Relaxed structures from a DFT study of a regular In-O bond near the interface of amorphous Al2O3 on amorphous InGaZnO4

They can include metastable forms and reference structures, such as a clean host or a free molecule. Learned potentials proposed many of the starting structures, and made any amorphous part.

A reaction's end (Al52FGa20HIn20O158Zn20), relaxed in r2SCAN:
272
Lattice="11 0 0 0 11 0 0 0 25.6374" pbc="T T T"
O 7.609 9.473 0.156
O 0.315 9.873 0.179
Ga 8.317 3.702 0.316
In 2.583 3.918 0.507
O 5.7 7.168 0.647
Zn 6.875 0.179 0.705
Zn 3.524 0.533 0.69
In 9.471 8.986 0.867
Ga 5.699 5.272 1.066
O 8.98 5.292 1.076
In 10.971 6.093 1.128
In 3.58 7.488 1.104
O 1.402 7.683 1.094
O 5.834 3.169 1.186
O 3.848 5.359 1.326
O 9.097 2.626 1.625
O 3.314 9.809 1.601
O 0.399 0.921 1.724
O 3.077 2.178 1.682
Zn 0 2.863 1.658
Zn 1.44 9.585 1.822
O 0.943 4.462 2.17
O 8.931 10.547 2.324
O 5.786 0.218 2.442
O 9.743 7.511 2.435
Ga 5.758 2.083 2.602
O 6.399 5.539 2.83
H 8.422 9.814 2.771
Zn 8.467 5.79 2.935
F 7.295 8.855 2.977
Ga 10.454 0.272 3.138
O 4.267 7.721 3.118
Ga 2.808 2.028 3.488
Zn 8.831 2.82 3.526
O 0.433 9.694 3.512
In 4.119 9.862 3.543
O 1.145 6.73 3.729
O 7.146 2.009 3.816
O 4.573 2.668 3.926
Ga 10.767 7.925 3.929
Zn 4.991 4.751 3.988
Ga 1.345 4.883 3.974
In 6.129 7.435 4.097
O 2.803 0.368 4.227
O 1.55 3.012 4.341
O 9.331 4.508 4.254
In 7.067 10.913 4.345
O 10.097 1.433 4.49
Zn 2.955 7.089 4.488
O 3.198 5.145 4.609
O 7.942 6.875 4.924
O 5.656 9.457 4.925
Zn 1.55 10.121 5.152
O 2.939 8.825 5.261
O 8.654 10.101 5.417
O 6.172 4.255 5.5
Ga 5.638 2.499 5.568
Zn 0.09 2.991 5.679
O 10.546 8.128 5.705
O 0.803 4.945 5.906
In 8.236 4.994 5.942
O 5.118 6.788 5.953
O 6.606 1.06 6.089
In 9.702 0.555 6.481
In 2.735 4.149 6.483
In 8.565 8.246 6.507
O 4.096 2.438 6.645
In 4.515 8.601 6.707
Zn 0.163 6.559 6.755
O 0.722 10.756 6.777
O 9.688 2.638 7.024
Zn 2.7 1.01 7.139
O 1.455 2.58 7.201
Zn 5.624 5.448 7.324
O 4.178 10.592 7.333
O 9.266 6.36 7.376
O 1.475 7.648 7.681
O 6.854 8.852 7.676
O 7.379 4.427 7.772
In 6.345 10.962 7.804
Ga 0.756 9.312 7.974
O 3.996 4.596 8.099
O 8.425 0.433 8.181
In 8.076 2.592 8.531
Ga 4.373 2.767 8.614
O 6.052 1.956 8.739
O 10.045 9.13 8.714
In 0.208 3.096 8.831
O 4.211 8.357 8.856
Zn 8.41 5.572 9.025
O 3.291 1.241 9.138
O 5.968 6.147 9.228
Ga 3.824 10.214 9.191
O 1.95 9.824 9.349
Zn 2.314 7.478 9.389
O 10.92 1.19 9.621
O 9.396 3.873 9.648
In 6.275 8.188 9.654
O 5.647 10.409 9.849
O 1.668 3.966 10.008
In 9.366 10.944 10.048
Zn 1.64 0.571 10.126
O 8.276 7.133 10.237
Ga 9.974 7.93 10.187
Ga 4.7 5.323 10.28
O 4.511 3.466 10.425
O 0.463 6.942 10.415
Zn 6.09 1.322 10.621
O 8.049 1.526 10.601
O 3.24 6.467 10.698
Ga 2.835 3.074 11.21
O 9.747 9.387 11.37
In 1.147 5.375 11.623
O 2.177 1.45 11.714
In 9.19 2.864 11.725
O 3.395 9.368 11.813
O 5.443 5.943 11.979
Zn 7.526 6.297 11.973
Ga 4.227 7.529 11.952
O 5.906 8.498 11.952
O 5.188 1.237 12.272
O 10.962 3.674 12.265
O 8.124 4.551 12.398
Zn 4.999 10.336 12.39
O 2.796 4.315 12.543
O 10.102 1.07 12.766
Ga 0.925 1.275 13.033
O 8.31 7.745 13.247
Ga 9.8 8.948 13.161
Ga 2.288 9.107 13.297
Zn 4.357 4.93 13.396
O 0.551 8.278 13.445
O 3.269 7.345 13.487
Ga 5.915 2.058 13.707
O 0.532 5.627 13.671
O 7.768 2.19 13.765
Ga 6.695 8.44 13.767
O 1.541 10.753 13.875
O 5.866 3.869 14.017
Al 0.062 3.99 14.059
Al 7.757 4.063 14.053
O 6.254 10.193 14.06
O 0.994 2.512 14.344
Al 0.643 6.994 14.682
O 9.503 9.935 14.661
In 9.301 1.068 14.785
O 9.441 3.78 14.844
O 7.486 5.576 15.041
O 3.133 9.237 15.082
O 5.739 7.6 15.211
O 4.133 5.695 15.336
Al 3.662 7.51 15.307
O 5.316 1.449 15.384
Al 1.961 10.447 15.604
O 1.994 6.778 15.745
O 10.225 7.248 15.676
Al 6.186 10.927 15.665
O 3.081 3.397 15.835
Al 5.835 5.669 15.805
Al 1.422 2.514 16.084
O 0.678 4.261 16.105
Al 2.469 5.049 16.078
Al 8.652 6.495 16.057
O 7.82 0.317 16.221
Al 9.844 8.985 16.154
O 2.268 0.988 16.305
Al 4.599 2.755 16.421
O 8.181 8.241 16.366
O 0.518 9.66 16.357
O 10.546 1.86 16.481
Al 9.831 3.566 16.663
O 5.751 4.09 16.77
O 5.543 9.745 16.791
Al 6.509 8.202 16.925
O 8.081 2.802 17.243
O 8.936 5.136 17.195
O 3.977 7.663 17.292
O 6.65 6.373 17.361
Al 7.284 4.318 17.615
O 2.766 10.169 17.725
Al 7.897 1.148 17.775
O 4.307 1.933 17.94
O 2.541 5.205 17.854
Al 4.215 9.304 17.855
Al 2.653 1.046 18.143
O 1.555 2.566 18.06
Al 1.032 9.58 18.059
Al 2.748 6.871 18.326
O 10.33 3.501 18.49
O 10.174 9.082 18.473
Al 10.891 1.775 18.619
Al 1.16 4.296 18.614
O 1.385 7.946 18.561
O 6.489 0.522 18.652
O 9.325 0.799 18.747
O 6.741 8.484 18.712
O 0.871 0.187 18.819
O 0.125 5.74 18.865
Al 7.208 6.771 19.14
Al 9.465 5.035 19.191
Al 10.702 7.426 19.245
O 7.471 4.732 19.328
O 8.949 6.828 19.323
Al 5.127 1.505 19.479
O 4.569 9.336 19.642
Al 9.491 10.28 19.625
Al 6.394 9.957 19.788
O 3.344 0.887 19.9
O 3.468 6.73 19.943
O 1.874 4.234 20.334
O 0.45 1.895 20.434
O 5.961 6.375 20.354
O 6.002 2.789 20.462
O 8.011 10.154 20.501
Al 0.989 0.182 20.697
Al 4.859 7.751 20.739
Al 6.17 4.61 20.786
O 2.088 9.742 20.837
O 5.581 0.34 20.886
O 9.784 4.676 20.913
Al 3.771 10.464 20.946
Al 2.962 5.453 21.046
O 0.119 7.458 20.978
O 10.467 10.327 21.052
Al 1.304 2.978 21.459
O 6.216 8.763 21.464
O 4.387 4.551 21.635
Al 1.686 8.149 21.744
Al 6.608 1.644 21.82
Al 0.071 5.75 21.773
O 3.63 8.215 22.008
O 1.832 6.255 22.143
Al 7.606 9.602 22.13
O 8.277 2.314 22.248
O 7.207 4.824 22.301
Al 8.899 4.164 22.375
O 1.009 0.451 22.517
O 2.699 2.442 22.493
O 0.428 3.936 22.625
Al 10.632 10.213 22.845
O 3.879 10.914 22.763
Al 4.151 3.35 22.921
O 7.008 0.086 23.013
O 9.785 5.892 23.045
O 9.079 9.046 22.971
O 5.613 2.363 23.139
O 0.805 8.84 23.242
Al 2.477 0.839 23.295
O 5.056 6.407 23.601
Al 4.177 7.877 23.628
Al 6.603 5.718 23.715
Al 9.289 7.415 23.7
Al 5.363 10.808 23.743
Al 8.699 1.683 23.871
O 10.007 0.497 24.174
O 9.321 3.507 24.207
O 7.608 7.125 24.204
O 5.385 9.1 24.241
Al 0.111 3.892 24.323
O 4.064 3.442 24.693
O 2.871 8.018 24.765
O 2.156 0.531 24.957
Al 5.723 2.615 25.035
Al 1.099 8.353 24.964
O 6.693 4.564 25.107
O 10.327 7.591 25.134
O 7.508 1.92 25.191
O 1.021 5.11 25.187
Al 6.573 8.192 25.197
O 5.203 0.768 25.256
O 0.584 2.548 25.355
Al 0.446 0.719 25.487

A reaction's end (Al52FGa20HIn20O158Zn20), relaxed in r2SCAN:
272
Lattice="11 0 0 0 11 0 0 0 25.6374" pbc="T T T"
O 7.586 9.486 0.151
Ga 8.273 3.638 0.332
O 0.227 9.896 0.283
In 2.574 3.937 0.513
Zn 6.701 0.101 0.653
Zn 3.48 0.534 0.695
O 5.697 7.185 0.661
O 8.991 5.175 1.136
Ga 5.695 5.286 1.065
In 10.941 6.101 1.112
In 3.563 7.499 1.103
O 1.384 7.682 1.115
In 9.341 9.036 1.107
O 5.867 3.172 1.181
O 3.845 5.374 1.311
O 9.104 2.49 1.616
O 3.309 9.808 1.604
O 3.128 2.202 1.674
Zn 0.005 2.886 1.674
H 8.911 0.841 1.833
O 0.521 0.973 1.784
Zn 1.444 9.574 1.844
O 0.937 4.481 2.177
O 8.958 10.931 2.291
O 5.744 0.198 2.398
O 9.765 7.462 2.485
Ga 5.765 2.064 2.583
O 6.418 5.533 2.823
F 7.441 8.858 2.876
Zn 8.487 5.755 2.976
O 4.301 7.728 3.097
Ga 10.593 0.318 3.21
Ga 2.838 2.017 3.476
O 0.42 9.674 3.527
In 4.161 9.869 3.539
Zn 8.848 2.814 3.553
O 7.201 1.934 3.724
O 1.212 6.738 3.751
O 4.61 2.634 3.926
Zn 5.06 4.739 4.039
Ga 1.39 4.888 3.973
In 6.203 7.454 4.008
Ga 10.805 7.887 3.964
In 7.254 10.803 4.149
O 2.795 0.347 4.199
O 1.605 3.019 4.341
O 9.374 4.475 4.274
O 10.164 1.469 4.543
Zn 3.035 7.076 4.495
O 3.25 5.132 4.602
O 5.763 9.434 4.843
O 7.991 6.846 4.89
Zn 1.599 10.073 5.175
O 3.019 8.818 5.261
O 8.757 10.073 5.4
Ga 5.696 2.409 5.544
O 6.257 4.164 5.484
Zn 0.122 2.995 5.686
O 10.601 8.095 5.734
O 0.842 4.93 5.901
O 5.2 6.752 5.903
O 6.693 0.968 5.98
In 8.262 4.974 5.957
In 9.733 0.547 6.498
In 2.778 4.103 6.451
In 8.603 8.226 6.481
O 4.148 2.393 6.625
In 4.635 8.58 6.669
Zn 0.199 6.523 6.783
O 0.762 10.736 6.78
Zn 2.734 0.989 7.122
O 9.723 2.638 7.057
O 1.491 2.558 7.196
Zn 5.654 5.44 7.329
O 4.237 10.574 7.282
O 9.288 6.343 7.376
O 6.881 8.824 7.634
O 1.496 7.628 7.694
In 6.4 10.953 7.736
O 7.397 4.429 7.79
Ga 0.786 9.295 7.984
O 4.029 4.569 8.061
O 8.458 0.423 8.185
In 8.104 2.591 8.544
Ga 4.413 2.753 8.594
O 6.088 1.933 8.706
O 10.08 9.129 8.732
In 0.234 3.077 8.83
O 4.255 8.341 8.812
Zn 8.439 5.568 9.037
O 3.338 1.215 9.12
Ga 3.873 10.201 9.132
O 5.987 6.142 9.238
O 2.004 9.809 9.336
Zn 2.367 7.466 9.374
O 10.97 1.167 9.62
In 6.303 8.186 9.641
O 9.422 3.869 9.663
O 5.697 10.386 9.8
O 1.682 3.964 10.007
Zn 1.695 0.547 10.13
In 9.401 10.944 10.056
O 8.294 7.136 10.24
Ga 9.997 7.928 10.2
Ga 4.736 5.32 10.307
O 4.532 3.463 10.407
O 0.481 6.936 10.428
Zn 6.12 1.269 10.592
O 8.072 1.521 10.597
O 3.274 6.471 10.697
Ga 2.858 3.077 11.199
O 9.755 9.385 11.381
In 1.149 5.365 11.627
O 2.193 1.457 11.715
In 9.191 2.868 11.734
O 3.395 9.368 11.829
O 5.459 5.946 12.001
Zn 7.539 6.307 11.982
Ga 4.235 7.535 11.962
O 5.908 8.505 11.957
O 5.212 1.229 12.248
O 10.967 3.67 12.277
O 8.129 4.557 12.406
Zn 4.988 10.338 12.409
O 2.811 4.317 12.533
O 10.103 1.071 12.767
Ga 0.928 1.288 13.026
Ga 9.796 8.954 13.172
O 8.307 7.75 13.26
Ga 2.281 9.108 13.304
Zn 4.354 4.938 13.41
O 3.269 7.345 13.494
O 0.546 8.282 13.458
Ga 5.915 2.054 13.693
O 0.534 5.627 13.678
O 7.769 2.193 13.764
Ga 6.688 8.444 13.773
O 1.535 10.761 13.872
O 5.861 3.862 14.014
Al 0.054 3.994 14.072
Al 7.747 4.068 14.058
O 6.244 10.196 14.069
O 0.98 2.51 14.354
Al 0.633 6.995 14.69
O 9.492 9.942 14.67
In 9.298 1.073 14.789
O 9.43 3.789 14.854
O 7.471 5.581 15.048
O 3.118 9.24 15.091
O 5.728 7.607 15.221
O 4.123 5.699 15.347
Al 3.65 7.514 15.315
O 5.303 1.455 15.375
Al 1.943 10.454 15.604
O 10.214 7.253 15.681
Al 6.173 10.935 15.67
O 3.067 3.404 15.841
Al 5.824 5.682 15.819
O 1.984 6.783 15.754
Al 1.407 2.52 16.094
O 0.664 4.267 16.11
Al 2.456 5.054 16.089
Al 8.641 6.502 16.061
O 7.806 0.328 16.225
Al 9.832 8.989 16.164
O 2.249 0.993 16.311
Al 4.589 2.761 16.415
O 8.168 8.246 16.375
O 0.504 9.668 16.364
O 10.53 1.869 16.496
Al 9.815 3.576 16.675
O 5.74 4.096 16.774
O 5.527 9.754 16.798
Al 6.495 8.212 16.933
O 8.92 5.147 17.205
O 8.066 2.813 17.255
O 3.96 7.67 17.301
O 6.632 6.382 17.373
Al 7.269 4.329 17.625
O 2.749 10.178 17.737
Al 7.879 1.157 17.78
O 4.292 1.939 17.934
O 2.521 5.213 17.865
Al 4.198 9.312 17.86
Al 2.637 1.054 18.147
O 1.537 2.575 18.068
Al 1.015 9.591 18.066
Al 2.729 6.88 18.336
O 10.313 3.513 18.506
O 10.156 9.091 18.478
Al 10.871 1.783 18.624
Al 1.143 4.305 18.63
O 1.366 7.955 18.57
O 6.47 0.532 18.658
O 6.718 8.495 18.72
O 0.849 0.196 18.83
O 9.304 0.807 18.756
O 0.109 5.751 18.885
Al 9.447 5.049 19.208
Al 7.188 6.784 19.15
O 7.453 4.746 19.338
O 8.93 6.842 19.331
Al 10.685 7.439 19.259
Al 5.107 1.517 19.477
Al 9.465 10.285 19.631
O 4.543 9.345 19.651
Al 6.368 9.967 19.796
O 3.327 0.901 19.899
O 3.446 6.739 19.955
O 1.856 4.239 20.347
O 0.423 1.905 20.441
O 5.94 6.39 20.366
O 5.977 2.805 20.459
O 7.985 10.156 20.505
Al 0.95 0.191 20.709
Al 6.148 4.624 20.792
Al 4.83 7.761 20.756
O 5.559 0.354 20.891
O 9.752 4.71 20.939
O 2.055 9.755 20.854
Al 3.737 10.478 20.941
O 0.094 7.479 20.994
Al 2.933 5.467 21.061
O 10.432 10.335 21.065
Al 1.272 2.989 21.47
O 6.183 8.779 21.479
O 4.361 4.567 21.647
Al 6.586 1.661 21.814
Al 0.036 5.78 21.804
Al 1.651 8.165 21.775
O 3.594 8.224 22.022
Al 7.584 9.608 22.136
O 8.254 2.324 22.245
O 1.801 6.267 22.159
O 7.181 4.835 22.31
Al 8.873 4.175 22.395
O 0.97 0.461 22.525
O 2.664 2.45 22.508
O 0.392 3.942 22.636
O 3.839 10.925 22.753
Al 4.122 3.356 22.92
Al 10.589 10.226 22.864
O 6.986 0.099 23.014
O 9.047 9.06 22.985
O 5.587 2.374 23.13
O 9.775 5.927 23.092
Al 2.437 0.842 23.302
O 0.749 8.85 23.284
O 5.025 6.436 23.624
Al 4.131 7.899 23.649
Al 6.572 5.733 23.718
Al 5.329 10.822 23.711
Al 9.268 7.449 23.762
Al 8.672 1.677 23.863
O 9.983 0.507 24.19
O 9.294 3.504 24.216
O 7.576 7.136 24.205
Al 0.081 3.887 24.335
O 5.351 9.123 24.252
O 4.045 3.455 24.692
O 2.819 8.054 24.779
O 2.115 0.503 24.961
Al 5.7 2.635 25.024
Al 1.026 8.39 25.022
O 6.672 4.577 25.103
O 5.146 0.787 25.222
O 7.476 1.926 25.178
O 0.999 5.107 25.19
O 10.242 7.646 25.237
Al 6.547 8.202 25.189
O 0.556 2.545 25.373
Al 0.425 0.717 25.528

A reaction's end (Al52FGa20HIn20O158Zn20), relaxed in HSE06:
272
Lattice="11 0 0 0 11 0 0 0 25.6374" pbc="T T T"
O 7.607 9.445 0.15
O 0.302 9.857 0.149
Ga 8.322 3.691 0.293
In 2.595 3.921 0.491
O 5.687 7.17 0.621
Zn 6.85 0.141 0.692
Zn 3.514 0.542 0.678
In 9.468 8.964 0.842
Ga 5.69 5.278 1.044
O 8.99 5.278 1.05
In 10.973 6.078 1.107
In 3.578 7.491 1.082
O 1.401 7.67 1.071
O 5.818 3.159 1.175
O 3.842 5.369 1.291
O 9.099 2.637 1.619
Zn 0.006 2.852 1.618
O 3.307 9.814 1.594
O 0.389 0.902 1.693
O 3.049 2.19 1.674
Zn 1.432 9.589 1.786
O 0.93 4.46 2.171
O 8.944 10.514 2.296
O 5.78 0.216 2.434
O 9.753 7.497 2.407
Ga 5.768 2.076 2.591
H 8.414 9.804 2.747
O 6.381 5.548 2.808
Zn 8.457 5.767 2.901
F 7.3 8.858 2.98
Ga 10.449 0.259 3.107
O 4.261 7.73 3.094
Ga 2.806 2.029 3.481
Zn 8.835 2.799 3.522
O 0.436 9.689 3.49
In 4.106 9.865 3.524
O 1.153 6.728 3.722
O 7.147 1.986 3.804
O 4.577 2.655 3.911
Ga 10.776 7.92 3.893
Zn 4.992 4.739 3.978
Ga 1.357 4.883 3.964
In 6.11 7.442 4.071
O 2.799 0.364 4.203
O 9.282 4.504 4.251
In 7.049 10.916 4.345
O 1.565 3.018 4.351
O 10.108 1.412 4.467
Zn 2.958 7.093 4.468
O 3.202 5.145 4.606
O 7.903 6.88 4.907
O 5.641 9.463 4.893
Zn 1.546 10.117 5.135
O 2.942 8.826 5.253
O 8.626 10.114 5.421
O 6.16 4.245 5.49
Ga 5.621 2.496 5.561
Zn 0.096 3.007 5.689
O 10.513 8.123 5.659
O 0.811 4.955 5.892
In 8.196 5.015 5.917
O 5.129 6.812 5.943
O 6.589 1.062 6.08
In 9.704 0.549 6.455
In 2.73 4.145 6.469
In 8.539 8.239 6.45
O 4.091 2.44 6.641
Zn 0.151 6.578 6.728
In 4.521 8.623 6.675
O 0.71 10.745 6.768
O 9.7 2.605 7.016
Zn 2.706 1.034 7.152
O 1.454 2.598 7.216
Zn 5.606 5.465 7.329
O 9.245 6.377 7.338
O 4.2 10.609 7.309
O 1.439 7.665 7.697
O 6.877 8.864 7.67
O 7.384 4.436 7.751
In 6.369 10.967 7.793
Ga 0.762 9.336 7.998
O 3.988 4.59 8.063
O 8.438 0.446 8.167
In 8.084 2.597 8.497
Ga 4.391 2.784 8.609
O 6.071 1.965 8.742
O 4.222 8.375 8.812
O 10.073 9.163 8.768
In 0.218 3.072 8.855
Zn 8.436 5.578 8.994
O 3.311 1.251 9.143
Ga 3.848 10.233 9.146
O 5.958 6.159 9.239
O 1.986 9.844 9.347
Zn 2.335 7.501 9.377
O 9.392 3.848 9.619
In 6.267 8.191 9.629
O 10.956 1.181 9.663
O 5.66 10.402 9.816
O 1.664 3.978 10.007
In 9.392 10.937 10.017
Zn 1.68 0.567 10.182
O 8.291 7.126 10.232
Ga 9.977 7.945 10.218
Ga 4.718 5.345 10.325
O 4.506 3.494 10.409
O 0.469 6.966 10.454
Zn 6.126 1.287 10.616
O 8.084 1.495 10.606
O 3.269 6.513 10.699
Ga 2.837 3.098 11.198
O 9.739 9.405 11.395
In 1.175 5.405 11.619
In 9.176 2.854 11.717
O 2.183 1.49 11.758
O 3.379 9.384 11.882
O 5.452 5.961 12.002
Zn 7.536 6.289 11.973
Ga 4.224 7.555 11.981
O 5.892 8.514 11.954
O 10.931 3.73 12.188
O 5.246 1.239 12.283
O 8.129 4.533 12.412
Zn 4.98 10.352 12.444
O 2.817 4.358 12.505
O 10.142 1.159 12.851
Ga 0.969 1.309 13.116
O 8.293 7.747 13.242
Ga 9.791 8.929 13.173
Zn 4.357 4.946 13.42
Ga 2.273 9.108 13.351
O 3.276 7.341 13.515
O 0.545 8.268 13.481
Ga 5.933 2.067 13.732
O 0.573 5.606 13.701
O 7.783 2.206 13.823
Ga 6.683 8.439 13.773
Al 0.002 3.991 13.941
O 1.538 10.767 13.933
O 5.871 3.874 14.024
Al 7.766 4.071 14.074
O 6.245 10.187 14.086
O 1.031 2.634 14.361
Al 0.645 6.974 14.711
O 9.494 9.925 14.662
In 9.294 1.052 14.816
O 9.476 3.851 14.857
O 7.483 5.574 15.059
O 3.111 9.223 15.113
O 5.742 7.599 15.223
Al 3.661 7.501 15.332
O 5.317 1.449 15.397
O 4.141 5.693 15.362
O 10.21 7.23 15.678
Al 1.958 10.437 15.668
Al 6.184 10.925 15.686
Al 5.84 5.66 15.828
O 1.996 6.76 15.772
O 3.082 3.399 15.872
Al 1.405 2.53 16.123
Al 2.497 5.05 16.132
Al 8.639 6.483 16.091
Al 9.836 8.966 16.142
O 7.818 0.302 16.237
O 2.251 1.001 16.318
O 10.537 1.867 16.429
Al 4.596 2.746 16.445
O 0.71 4.261 16.384
O 8.181 8.233 16.387
O 0.495 9.65 16.384
Al 9.846 3.563 16.683
O 5.754 4.079 16.786
O 5.538 9.743 16.805
Al 6.502 8.197 16.936
O 8.08 2.784 17.238
O 8.924 5.118 17.216
O 3.98 7.668 17.302
O 6.654 6.37 17.366
Al 7.289 4.291 17.627
O 2.743 10.16 17.704
Al 7.903 1.137 17.788
O 2.601 5.214 17.897
Al 4.205 9.309 17.859
O 4.301 1.912 17.953
O 1.54 2.525 18.109
Al 1.007 9.562 18.087
Al 2.642 1.036 18.161
Al 2.761 6.879 18.348
O 10.295 3.467 18.521
Al 1.127 4.308 18.492
O 10.177 9.06 18.509
O 1.385 7.933 18.577
O 6.493 0.516 18.662
O 9.335 0.785 18.75
Al 10.896 1.772 18.695
O 6.728 8.469 18.72
O 0.099 5.733 18.838
O 0.862 0.166 18.851
Al 7.202 6.757 19.146
Al 9.458 5.02 19.201
O 7.454 4.715 19.334
O 8.937 6.809 19.337
Al 10.692 7.406 19.255
Al 5.121 1.481 19.488
O 4.563 9.333 19.639
Al 9.496 10.27 19.635
Al 6.392 9.945 19.794
O 3.348 0.854 19.904
O 3.477 6.742 19.96
O 1.841 4.251 20.3
O 5.96 6.364 20.362
O 0.445 1.867 20.478
O 5.987 2.776 20.464
O 8.011 10.146 20.496
Al 0.983 0.156 20.724
Al 4.865 7.745 20.743
Al 6.158 4.598 20.786
O 2.077 9.72 20.839
O 5.585 0.327 20.894
O 9.779 4.661 20.919
Al 2.951 5.439 21.02
O 0.118 7.426 20.979
Al 3.762 10.431 20.956
O 10.456 10.314 21.07
Al 1.313 2.997 21.43
O 6.22 8.764 21.455
O 4.372 4.536 21.627
Al 1.682 8.125 21.739
Al 6.604 1.639 21.812
Al 0.082 5.723 21.769
O 3.638 8.241 22.002
O 1.845 6.251 22.135
Al 7.608 9.601 22.124
O 8.264 2.312 22.238
O 7.194 4.812 22.302
Al 8.886 4.162 22.372
O 1.008 0.406 22.538
O 2.689 2.429 22.476
O 0.454 3.947 22.614
O 3.876 10.915 22.76
Al 4.144 3.329 22.905
Al 10.625 10.188 22.854
O 7.02 0.086 23.011
O 9.789 5.874 23.04
O 9.07 9.03 22.969
O 5.601 2.339 23.134
O 0.791 8.805 23.233
Al 2.472 0.833 23.288
O 5.064 6.429 23.584
Al 4.18 7.893 23.618
Al 6.596 5.714 23.708
Al 9.293 7.397 23.686
Al 5.367 10.822 23.723
Al 8.684 1.669 23.852
O 9.988 0.484 24.16
O 9.32 3.498 24.184
O 7.611 7.112 24.191
O 5.391 9.111 24.223
Al 0.109 3.879 24.302
O 4.06 3.431 24.676
O 2.875 8.023 24.756
O 2.151 0.532 24.949
Al 5.721 2.608 25.027
Al 1.096 8.337 24.95
O 6.684 4.566 25.105
O 10.325 7.574 25.123
O 5.205 0.761 25.249
O 7.505 1.929 25.178
O 1.023 5.075 25.19
Al 6.568 8.181 25.167
O 0.562 2.529 25.326
Al 0.433 0.706 25.458
